Relaxed structures: Pnma GeSe(100) on Fm-3m CaF2(111)

3 cells of GeSe(100) on 4 of CaF2(111), with [010] along [10-1]; the film is strained by +1.4% and −3.1% in the plane and +0.8% along its normal. The learned potential PET-MAD placed the film on the substrate, for up to three pairs of terminations. DFT then relaxed up to 6 Å on each side of the interface, with the rest of the substrate held and the rest of the film rigid, and the same atoms of each slab alone.

The interface (24 Ca, 48 F, 30 Ge and 30 Se atoms), relaxed in r2SCAN+rVV10:
132
Lattice="3.8374 0 0 0 13.293 0 0 0 60.48" pbc="T T F"
F 0.004 0.002 7.805
F 1.923 3.325 7.805
F 0.004 6.649 7.805
F 1.923 9.972 7.805
Ca 1.921 1.106 8.614
Ca 0.002 4.429 8.614
Ca 1.921 7.753 8.614
Ca 0.002 11.076 8.614
F 0.004 2.216 9.404
F 1.923 5.539 9.404
F 0.004 8.862 9.404
F 1.923 12.185 9.404
F 1.919 1.107 10.947
F 0 4.431 10.947
F 1.919 7.754 10.947
F 0 11.077 10.947
Ca 3.834 2.215 11.731
Ca 1.915 5.538 11.731
Ca 3.834 8.861 11.731
Ca 1.915 12.185 11.731
F 1.919 3.322 12.519
F 0 6.645 12.519
F 1.919 9.968 12.519
F 0 13.291 12.519
F 0 2.216 14.09
F 1.919 5.539 14.09
F 0 8.862 14.09
F 1.919 12.185 14.09
Ca 0 0 14.874
Ca 1.919 3.323 14.874
Ca 0 6.647 14.874
Ca 1.919 9.97 14.874
F 1.919 1.108 15.657
F 0 4.431 15.657
F 1.919 7.754 15.657
F 0 11.077 15.657
F 0 0 17.224
F 1.919 3.323 17.224
F 0 6.647 17.224
F 1.919 9.97 17.224
Ca 1.919 1.108 18.007
Ca 0 4.431 18.007
Ca 1.919 7.754 18.007
Ca 0 11.077 18.007
F 0 2.216 18.79
F 1.919 5.539 18.79
F 0 8.862 18.79
F 1.919 12.185 18.79
F 1.919 1.108 20.351
F 0.001 4.436 20.356
F 1.919 7.748 20.359
F 0.001 11.071 20.354
Ca 0.001 2.215 21.129
Ca 1.919 5.537 21.141
Ca 0.001 8.861 21.146
Ca 1.92 12.178 21.131
F 0.001 0.001 21.905
F 1.92 3.324 21.918
F 0.001 6.643 21.939
F 1.919 9.959 21.928
F 1.921 12.165 23.445
F 0.001 2.224 23.454
F 1.919 5.526 23.487
F 0.001 8.867 23.484
Ca 0.002 13.29 24.227
Ca 1.92 3.292 24.25
Ca 0 6.647 24.257
Ca 1.92 9.985 24.278
F 1.921 1.076 24.971
F 1.919 7.762 25.038
F 0.003 11.103 25.047
F 0.001 4.405 25.061
Ge 0.028 13.083 27.724
Ge 0.031 8.657 27.832
Se 1.948 2.662 27.888
Ge 0.028 4.404 27.879
Se 1.947 11.387 27.938
Se 1.95 6.958 28.08
Se 0.027 0.366 30.172
Se 0.029 9.227 30.284
Ge 1.947 2.084 30.361
Se 0.029 4.736 30.407
Ge 1.947 10.938 30.453
Ge 1.949 6.446 30.588
Ge 0.033 3.026 33.283
Ge 0.033 7.457 33.283
Ge 0.033 11.888 33.283
Se 1.948 0.277 33.531
Se 1.948 4.708 33.531
Se 1.948 9.139 33.531
Se 0.031 2.494 35.795
Se 0.031 6.925 35.795
Se 0.031 11.356 35.795
Ge 1.948 0.809 36.043
Ge 1.948 5.24 36.043
Ge 1.948 9.671 36.043
Ge 0.026 4.219 38.776
Ge 0.026 8.65 38.776
Ge 0.026 13.081 38.776
Se 1.948 2.537 39.028
Se 1.948 6.968 39.028
Se 1.948 11.399 39.028
Se 0.03 0.321 41.285
Se 0.03 4.752 41.285
Se 0.03 9.183 41.285
Ge 1.949 2.006 41.536
Ge 1.949 6.437 41.536
Ge 1.949 10.868 41.536
Ge 0.033 3.026 44.271
Ge 0.033 7.457 44.271
Ge 0.033 11.888 44.271
Se 1.948 0.277 44.519
Se 1.948 4.708 44.519
Se 1.948 9.139 44.519
Se 0.031 2.494 46.783
Se 0.031 6.925 46.783
Se 0.031 11.356 46.783
Ge 1.948 0.809 47.03
Ge 1.948 5.24 47.03
Ge 1.948 9.671 47.03
Ge 3.826 4.217 49.902
Ge 3.826 8.648 49.902
Ge 3.826 13.079 49.902
Se 1.912 2.509 50.081
Se 1.912 6.94 50.081
Se 1.912 11.371 50.081
Se 3.833 0.306 52.383
Se 3.833 4.737 52.383
Se 3.833 9.168 52.383
Ge 1.914 2.014 52.562
Ge 1.914 6.445 52.562
Ge 1.914 10.876 52.562

The strained slab of Pnma GeSe(100) alone (30 Ge and 30 Se atoms), relaxed in r2SCAN+rVV10:
60
Lattice="3.8374 0 0 0 13.293 0 0 0 38.4" pbc="T T F"
Ge 0.053 4.277 6.829
Ge 0.053 8.708 6.827
Ge 0.053 13.138 6.828
Se 1.972 2.565 6.994
Se 1.972 6.996 6.995
Se 1.972 11.426 6.994
Se 0.057 0.344 9.303
Se 0.057 4.776 9.304
Se 0.057 9.206 9.303
Ge 1.974 2.056 9.488
Ge 1.974 6.488 9.489
Ge 1.974 10.918 9.488
Ge 0.167 3.061 12.332
Ge 0.167 7.492 12.332
Ge 0.167 11.923 12.332
Se 2.082 0.312 12.58
Se 2.082 4.743 12.58
Se 2.082 9.174 12.58
Se 0.165 2.529 14.844
Se 0.165 6.96 14.844
Se 0.165 11.391 14.844
Ge 2.082 0.844 15.092
Ge 2.082 5.275 15.092
Ge 2.082 9.706 15.092
Ge 0.16 4.254 17.825
Ge 0.16 8.685 17.825
Ge 0.16 13.116 17.825
Se 2.082 2.572 18.078
Se 2.082 7.003 18.078
Se 2.082 11.434 18.078
Se 0.164 0.356 20.334
Se 0.164 4.787 20.334
Se 0.164 9.218 20.334
Ge 2.083 2.041 20.585
Ge 2.083 6.472 20.585
Ge 2.083 10.903 20.585
Ge 0.167 3.061 23.32
Ge 0.167 7.492 23.32
Ge 0.167 11.923 23.32
Se 2.082 0.312 23.568
Se 2.082 4.743 23.568
Se 2.082 9.174 23.568
Se 0.165 2.529 25.832
Se 0.165 6.96 25.832
Se 0.165 11.391 25.832
Ge 2.082 0.844 26.079
Ge 2.082 5.275 26.079
Ge 2.082 9.706 26.079
Ge 0.122 4.252 28.951
Ge 0.122 8.683 28.951
Ge 0.122 13.114 28.951
Se 2.046 2.544 29.13
Se 2.046 6.975 29.13
Se 2.046 11.406 29.13
Se 0.13 0.342 31.432
Se 0.13 4.772 31.432
Se 0.13 9.204 31.432
Ge 2.048 2.049 31.611
Ge 2.048 6.48 31.611
Ge 2.048 10.911 31.611
